Computed properties of Be4SbAsN6 (Cm)

This crystal was modelled from Be2PN3 (Cmc21; itself a constructed crystal) by replacing P by Sb, then replacing 50% of the Sb by As in an ordered pattern.

The geometry is from r2SCAN (VASP, 520 eV cutoff) under symmetry constraints. Values from the hybrid HSE06 (VASP) and PBEsol (Quantum ESPRESSO) follow a separate relaxation.

Computing times, on virtual CPUs of a shared Intel Xeon server
Method | k-points | One run
r2SCAN (VASP) | 5×5×5 | not given
PBEsol (Quantum ESPRESSO) | 5×5×5 | 2.9 min on 1 CPU
v2-sregTM (VASP) | 5×5×5 | not given
GLLB-SC (GPAW) | 5×5×5 | not given
r2SCANh (VASP) | 3×3×3 | not given
HSE06 (VASP) | 3×3×3 | not given
One run is the wall time to compute the 12-atom cell from scratch, at fixed geometry with those k-points, plus any analysis of its bands, orbitals and charges, which differs between methods. Semilocal runs correct the energies, forces and stresses of r2SCANh (VASP) and HSE06 (VASP) for a coarse k-mesh, and a single run's time leaves them out.

Spin-orbit coupling is left out of the properties listed below, though the crystal holds Sb. The HSE06 k-mesh is coarse, which can put its gap about 0.05 eV off.

data_Be4SbAsN6
_symmetry_space_group_name_H-M 'Cm'
_symmetry_Int_Tables_number 8
_cell_length_a 5.113
_cell_length_b 8.922
_cell_length_c 4.828
_cell_angle_alpha 90
_cell_angle_beta 90.14
_cell_angle_gamma 90
loop_
_atom_site_label
_atom_site_fract_x
_atom_site_fract_y
_atom_site_fract_z
Be1 0.1654 0.1734 0.9936
Be2 0.3403 0.3191 0.5032
N1 0.3072 0 0.87
N2 0.661 0 0.4056
N3 0.1599 0.1683 0.364
N4 0.3535 0.3152 0.8626
As1 0.3053 0 0.4883
Sb1 0.6881 0 0.9861

Property | r2SCAN | HSE06 | PBEsol
Band gap (eV) | 3.07 | 4.05 | 2.46
Formation energy (eV/atom) | −0.633 | −0.549 | −0.563
Volume per atom (Å³) | 9.18 | 9.07 | 9.15
Mean static permittivity | n/a | n/a | 10.7
Bulk modulus (GPa) | 186 | n/a | 183

In r2SCAN the gap is direct; the valence edge is mainly N p; the conduction edge is mainly N p and N s.

At 0 K, PBEsol finds no imaginary vibration at the zone centre. Its r2SCAN energy of mixing from Be2SbN3 and Be2AsN3 in the Cmc21 structure is +9 meV/atom.